Relaxed point defects in BaHfSe2Te (Pnma)

Each is one defect in a periodic cell, named by the atoms that it adds and removes. Nearby atoms may have rearranged, and its site needn't be the most stable one. Unless it was free, the lattice is the bulk crystal's, which may come from another functional.

Hf in place of one Te atom (Ba12Hf13Se24Te11, charge +2), loosely relaxed in r2SCAN+rVV10:
60
Lattice="9.117 4.0935 0 -9.117 8.1871 0 0 0 15.4915" pbc="T T T"
Se -3.163 5.056 0.034
Se 6.085 5.137 0.022
Se -3.224 9.005 0.089
Hf 1.589 1.19 0.885
Hf 1.666 5.142 0.927
Hf 1.608 9.113 0.951
Te -0.243 11.273 1.631
Te -0.311 3.095 1.69
Te -0.304 7.124 1.715
Ba 5.215 3.071 2.684
Ba -3.827 7.144 2.743
Ba 5.238 7.141 2.684
Se 2.677 5.127 3.237
Se -6.441 9.18 3.153
Se 2.699 9.25 3.198
Se -1.869 5.13 4.474
Se 7.256 5.128 4.453
Se -1.861 9.242 4.46
Ba 0.711 3.079 5.074
Ba 0.703 7.186 5.091
Ba 0.694 11.284 5.069
Te 4.224 3.091 6.045
Te 4.215 7.215 6.038
Te -4.899 7.214 6.099
Hf 6.157 5.151 6.724
Hf -2.919 5.153 6.77
Hf -2.907 9.261 6.763
Se -1.503 3.114 7.679
Se -1.493 7.198 7.705
Se -1.497 11.304 7.695
Se 1.518 1.056 7.784
Se 1.498 5.162 7.78
Se 1.506 9.294 7.814
Hf -6.173 7.228 8.725
Hf 2.927 7.206 8.721
Hf 2.917 3.132 8.752
Te -4.244 5.174 9.469
Te 4.88 5.156 9.454
Te -4.223 9.276 9.465
Ba -0.745 1.152 10.204
Ba -0.696 9.232 10.346
Ba -0.682 5.163 10.408
Se 1.884 7.196 11.03
Se 1.867 3.068 11.059
Se -7.341 7.333 11.186
Se -2.57 3.034 12.249
Se -2.691 7.175 12.232
Se 6.908 3.263 12.308
Ba -5.157 5.063 12.778
Ba 3.923 5.142 12.801
Ba -5.043 9.347 12.77
Hf -8.401 7.617 13.655
Te 0.284 5.049 13.788
Te 0.229 8.979 13.787
Hf -1.661 3.163 14.599
Hf -1.691 7.092 14.556
Hf -1.849 11.092 14.805
Se -6.255 7.191 15.152
Se 3.062 3.093 15.389
Se 3.073 7.152 15.436

Hf in place of one Te atom (Ba12Hf13Se24Te11, charge +4, atomic moments summing to 1.2 μB), loosely relaxed in r2SCAN+rVV10:
60
Lattice="9.117 4.0935 0 -9.117 8.1871 0 0 0 15.4915" pbc="T T T"
Se 6.061 5.109 0.021
Se -3.266 5.142 0.051
Se -3.23 9.069 0.086
Hf 1.582 1.125 0.946
Hf 1.632 5.112 0.964
Hf 1.615 9.093 0.975
Te -0.36 3.044 1.64
Te -0.316 7.139 1.71
Te -0.263 11.246 1.75
Ba 5.201 7.143 2.749
Ba 5.18 3.09 2.76
Ba -3.777 7.172 2.786
Se -6.448 9.178 3.162
Se 2.717 9.288 3.195
Se 2.628 5.115 3.265
Se -1.863 5.125 4.462
Se 7.236 5.13 4.464
Se -1.858 9.26 4.471
Ba 0.683 3.078 5.097
Ba 0.696 7.195 5.11
Ba 0.674 11.289 5.15
Te -4.876 7.219 6.049
Te 4.209 3.097 6.065
Te 4.206 7.226 6.054
Hf 6.133 5.157 6.725
Hf -2.903 5.15 6.764
Hf -2.9 9.28 6.768
Se -1.501 3.123 7.661
Se -1.489 7.204 7.695
Se -1.498 11.315 7.71
Se 1.551 1.055 7.776
Se 1.504 5.162 7.803
Se 1.537 9.298 7.822
Hf -6.084 7.216 8.603
Hf 2.944 7.186 8.732
Hf 2.921 3.138 8.763
Te 4.895 5.14 9.493
Te -4.222 5.169 9.463
Te -4.2 9.291 9.47
Ba -0.71 1.201 10.114
Ba -0.682 9.225 10.276
Ba -0.689 5.167 10.396
Se 1.857 7.216 11.034
Se 1.855 3.058 11.08
Se -7.247 7.345 11.137
Se -2.696 7.224 12.229
Se -2.618 3.022 12.273
Se 7.238 3.387 12.408
Ba -5.172 5.08 12.735
Ba -4.987 9.43 12.744
Ba 3.786 5.176 12.79
Hf 0.64 11.588 13.355
Te 0.193 5.044 13.812
Te 0.281 8.92 13.83
Hf -1.748 7.079 14.546
Hf -1.821 3.238 14.627
Se -6.384 7.288 15.025
Hf -1.812 11.112 14.96
Se 2.979 3.062 15.384
Se 3.066 7.115 15.485

Hf in place of one Te atom (Ba12Hf13Se24Te11, charge +6), loosely relaxed in r2SCAN+rVV10:
60
Lattice="9.117 4.0935 0 -9.117 8.1871 0 0 0 15.4915" pbc="T T T"
Se -3.244 5.201 0.058
Se -3.238 8.893 0.082
Se 5.98 5.482 0.21
Hf 1.623 9.053 0.889
Hf 1.853 1.204 0.981
Hf 1.724 5.177 0.978
Te -0.371 11.368 1
Te -0.18 3.005 1.535
Te -0.286 7.161 1.684
Ba -3.724 7.164 2.849
Ba 5.18 7.274 2.822
Ba 5.248 3.137 2.984
Se 2.612 9.401 3.127
Se -6.405 9.165 3.225
Se 2.658 5.137 3.279
Se 7.285 5.165 4.445
Se -1.815 9.281 4.449
Se -1.809 5.124 4.468
Ba 0.699 3.093 5.143
Ba 0.721 7.211 5.117
Ba 0.661 11.301 5.16
Te 4.228 7.218 6.039
Te 4.218 3.083 6.112
Te -4.877 7.211 6.067
Hf 6.176 5.157 6.732
Hf -2.881 5.141 6.765
Hf -2.877 9.262 6.758
Se -1.495 3.103 7.695
Se -1.471 7.192 7.683
Se -1.49 11.297 7.716
Se 1.53 1.027 7.82
Se 1.519 5.141 7.783
Se 1.538 9.297 7.809
Hf -6.098 7.195 8.607
Hf 2.978 7.18 8.672
Hf 2.896 3.121 8.782
Te 4.901 5.116 9.474
Te -4.209 5.165 9.457
Te -4.212 9.269 9.455
Ba -0.734 1.132 10.193
Ba -0.705 9.183 10.23
Ba -0.681 5.13 10.364
Se 1.865 7.182 10.939
Se 1.844 3.02 11.1
Se -7.414 7.292 11.307
Se -2.626 7.206 12.21
Se -2.58 2.972 12.288
Se 7.107 3.236 12.668
Ba -5.107 5.068 12.681
Ba 3.736 5.215 12.673
Ba -5.089 9.279 12.651
Te 0.552 8.579 13.611
Hf 0.502 11.197 13.572
Te 0.318 4.997 13.802
Hf -1.681 7.056 14.52
Hf -1.79 3.366 14.611
Hf 6.352 3.132 15.045
Se -6.372 7.294 15.025
Se 3.403 3.13 15.422
Se 3.12 7.146 15.462

Hf in place of one Te atom (Ba12Hf13Se24Te11, charge +3, atomic moments summing to 0.5 μB), loosely relaxed in r2SCAN+rVV10:
60
Lattice="9.117 4.0935 0 -9.117 8.1871 0 0 0 15.4915" pbc="T T T"
Se -3.269 5.162 0.059
Se -3.259 9.041 0.1
Hf 1.554 1.112 0.94
Hf 1.628 5.107 0.943
Hf 1.604 9.107 0.974
Te -0.371 3.055 1.647
Te -0.307 7.132 1.714
Te -0.272 11.237 1.798
Ba 5.181 3.077 2.697
Ba 5.206 7.135 2.711
Ba -3.799 7.164 2.761
Se 2.637 5.108 3.248
Se -6.455 9.178 3.162
Se 2.718 9.27 3.201
Se -1.868 5.124 4.461
Se 7.234 5.124 4.458
Se -1.866 9.249 4.477
Ba 0.681 3.074 5.077
Ba 0.696 7.189 5.099
Ba 0.682 11.282 5.152
Te 4.218 3.09 6.056
Te -4.886 7.213 6.059
Te 4.208 7.22 6.05
Hf 6.136 5.152 6.719
Hf -2.908 5.155 6.761
Hf -2.905 9.266 6.771
Se -1.506 3.121 7.657
Se -1.488 7.198 7.703
Se -1.502 11.31 7.706
Se 1.546 1.058 7.772
Se 1.498 5.16 7.801
Se 1.525 9.287 7.815
Hf -6.105 7.216 8.646
Hf 2.934 7.191 8.731
Hf 2.919 3.135 8.759
Te 4.887 5.143 9.482
Te -4.225 5.166 9.462
Te -4.204 9.29 9.469
Ba -0.72 1.194 10.12
Ba -0.671 9.242 10.312
Ba -0.695 5.168 10.412
Se 1.867 7.208 11.041
Se 1.86 3.054 11.079
Se -7.264 7.332 11.113
Se -2.687 7.228 12.22
Se -2.63 3.044 12.266
Se 7.237 3.401 12.401
Ba -5.173 5.099 12.752
Ba 3.829 5.169 12.811
Ba -4.97 9.417 12.754
Hf 0.644 11.671 13.401
Te 0.201 5.047 13.804
Te 0.272 8.966 13.84
Hf -1.817 3.279 14.627
Hf -1.723 7.142 14.551
Hf -1.752 11.051 14.952
Se -6.376 7.276 15.057
Se 2.975 3.049 15.377
Se 6.114 5.094 15.485
Se 3.059 7.117 15.48

Hf in place of one Te atom (Ba12Hf13Se24Te11, charge +5, atomic moments summing to 0.6 μB), loosely relaxed in r2SCAN+rVV10:
60
Lattice="9.117 4.0935 0 -9.117 8.1871 0 0 0 15.4915" pbc="T T T"
Se -3.24 5.199 0.059
Se -3.212 8.901 0.093
Se 5.969 5.484 0.214
Hf 1.572 9.057 0.844
Hf 1.844 1.23 0.942
Hf 1.724 5.179 0.963
Te -0.374 11.351 1.012
Te -0.187 3.017 1.559
Te -0.291 7.126 1.688
Ba -3.758 7.162 2.834
Ba 5.155 7.281 2.802
Ba 5.246 3.139 2.964
Se 2.59 9.399 3.103
Se -6.411 9.177 3.201
Se 2.673 5.14 3.276
Se 7.285 5.163 4.448
Se -1.821 5.128 4.475
Se -1.821 9.275 4.452
Ba 0.705 3.095 5.113
Ba 0.73 7.212 5.09
Ba 0.676 11.298 5.132
Te 4.245 7.216 6.047
Te 4.22 3.082 6.108
Te -4.878 7.207 6.093
Hf 6.185 5.15 6.733
Hf -2.878 5.145 6.772
Hf -2.875 9.261 6.762
Se -1.492 3.1 7.693
Se -1.463 7.195 7.686
Se -1.478 11.293 7.716
Se 1.532 1.031 7.815
Se 1.522 5.136 7.773
Se 1.545 9.295 7.812
Hf -6.113 7.199 8.646
Hf 2.981 7.171 8.672
Hf 2.905 3.12 8.778
Te 4.914 5.116 9.474
Te -4.221 5.161 9.457
Te -4.203 9.269 9.464
Ba -0.718 1.125 10.21
Ba -0.697 9.182 10.256
Ba -0.679 5.131 10.374
Se 1.874 7.168 10.934
Se 1.853 3.025 11.091
Se -7.413 7.282 11.318
Se -2.637 7.198 12.218
Se -2.572 2.985 12.295
Se 7.112 3.253 12.646
Ba -5.13 5.075 12.717
Ba 3.758 5.215 12.703
Ba -5.093 9.271 12.676
Te 0.532 8.571 13.597
Hf 0.482 11.201 13.634
Te 0.316 4.98 13.796
Hf -1.669 7.056 14.529
Hf -1.784 3.357 14.632
Hf 6.354 3.138 15.031
Se -6.352 7.324 15.029
Se 3.411 3.131 15.408
Se 3.112 7.155 15.427

Hf in place of one Ba atom (Ba11Hf13Se24Te12, charge +2), loosely relaxed in r2SCAN+rVV10:
60
Lattice="9.117 4.0935 0 -9.117 8.1871 0 0 0 15.4915" pbc="T T T"
Se -3.071 5.094 0.089
Se 6.034 5.146 0.103
Se -2.806 9.204 0.421
Hf 1.639 1.037 0.935
Hf 1.715 5.1 0.891
Hf 1.696 9.138 0.862
Te -0.211 3.092 1.626
Te -0.193 7.13 1.727
Te -0.189 11.239 1.715
Ba 5.293 7.174 2.712
Ba 5.284 3.098 2.795
Ba -3.849 7.133 2.793
Se 2.71 5.131 3.171
Se -6.423 9.201 3.198
Se 2.696 9.22 3.153
Se -1.838 5.119 4.477
Se 7.284 5.129 4.467
Se -1.852 9.207 4.488
Ba 0.713 3.072 5.085
Ba 0.699 7.17 5.148
Ba 0.699 11.247 5.145
Te 4.223 3.08 6.041
Te 4.236 7.17 6.036
Te -4.903 7.158 6.05
Hf -2.939 5.128 6.766
Hf 6.185 5.118 6.756
Hf -2.971 9.212 6.787
Se 1.486 1.032 7.718
Se -1.509 3.073 7.695
Se 1.508 5.135 7.733
Se -1.517 7.163 7.721
Se -1.521 11.255 7.718
Se 1.496 9.208 7.751
Hf 2.894 3.05 8.734
Hf -6.225 7.195 8.748
Hf 2.914 7.17 8.705
Te 4.864 5.092 9.443
Te -4.252 5.154 9.459
Te -4.269 9.217 9.478
Ba -0.711 1.053 10.299
Ba -0.698 5.101 10.288
Ba -0.717 9.22 10.321
Se 1.763 3.045 10.964
Se -7.384 7.189 10.967
Se 1.782 7.159 10.974
Se -2.772 3.08 12.229
Se 6.013 2.776 12.657
Ba 3.734 5.073 12.69
Ba -5.418 5.172 12.702
Se -3.104 7.457 12.654
Te 0.245 1.06 13.705
Te 0.259 5.066 13.712
Te 0.217 9.223 13.779
Hf -4.444 9.203 14.061
Hf -1.746 3.051 14.514
Hf -1.515 6.998 14.672
Hf -1.514 11.431 14.674
Se 3.158 2.94 15.285
Se -5.95 7.311 15.287
Se 3.085 7.146 15.38

Hf in place of one Ba atom (Ba11Hf13Se24Te12, charge +1, atomic moments summing to 0.6 μB), loosely relaxed in r2SCAN+rVV10:
60
Lattice="9.117 4.0935 0 -9.117 8.1871 0 0 0 15.4915" pbc="T T T"
Se -3.076 5.089 0.099
Se 6.036 5.155 0.113
Se -2.794 9.207 0.474
Hf 1.691 1.049 0.896
Hf 1.707 5.051 0.883
Hf 1.687 9.166 0.864
Te -0.23 3.069 1.646
Te -0.196 7.114 1.707
Te -0.203 11.281 1.709
Ba 5.287 7.177 2.679
Ba 5.291 3.116 2.773
Ba -3.853 7.116 2.771
Se 2.716 5.128 3.174
Se -6.395 9.207 3.192
Se 2.697 9.215 3.17
Se -1.836 5.115 4.483
Se 7.285 5.135 4.477
Se -1.857 9.208 4.5
Ba 0.719 3.071 5.052
Ba 0.701 7.169 5.117
Ba 0.706 11.251 5.11
Te 4.225 3.079 6.027
Te -4.9 7.158 6.039
Te 4.248 7.168 6.03
Hf -2.937 5.13 6.765
Hf 6.186 5.114 6.759
Hf -2.974 9.213 6.793
Se 1.478 1.032 7.701
Se -1.51 3.073 7.702
Se 1.499 5.137 7.72
Se -1.514 7.166 7.729
Se 1.481 9.206 7.745
Se -1.514 11.251 7.721
Hf 2.894 3.051 8.714
Hf -6.229 7.195 8.733
Hf 2.91 7.171 8.696
Te 4.861 5.09 9.446
Te -4.256 5.155 9.46
Te -4.277 9.217 9.495
Ba -0.714 1.044 10.309
Ba -0.707 5.109 10.302
Ba -0.743 9.223 10.354
Se 1.751 3.056 10.934
Se -7.394 7.175 10.945
Se 1.784 7.164 10.966
Se -2.762 3.078 12.229
Se -3.109 7.481 12.648
Se 6.014 2.748 12.661
Ba 3.756 5.06 12.725
Ba -5.396 5.176 12.736
Te 0.254 1.049 13.693
Te 0.25 5.079 13.713
Te 0.237 9.222 13.778
Hf -4.473 9.194 14.149
Hf -1.73 3.058 14.527
Hf -1.539 7.013 14.67
Hf -1.526 11.429 14.673
Se 3.186 2.977 15.291
Se -5.944 7.266 15.307
Se 3.06 7.149 15.38
